Relaxed crystal structures

TbZn (Pm-3m), relaxed in r2SCAN:
{"group": "Pm-3m", "cell": {"a": 3.561}, "sites": [["Tb", "1a", 0, 0, 0], ["Zn", "1b", 0.5, 0.5, 0.5]]}

NdZn (Pm-3m), relaxed in r2SCAN:
{"group": "Pm-3m", "cell": {"a": 3.669}, "sites": [["Nd", "1a", 0, 0, 0], ["Zn", "1b", 0.5, 0.5, 0.5]]}

CaZn (Pm-3m), relaxed in r2SCAN:
{"group": "Pm-3m", "cell": {"a": 3.652}, "sites": [["Ca", "1a", 0, 0, 0], ["Zn", "1b", 0.5, 0.5, 0.5]]}

TmCd (Pm-3m), relaxed in r2SCAN:
{"group": "Pm-3m", "cell": {"a": 3.669}, "sites": [["Tm", "1a", 0, 0, 0], ["Cd", "1b", 0.5, 0.5, 0.5]]}
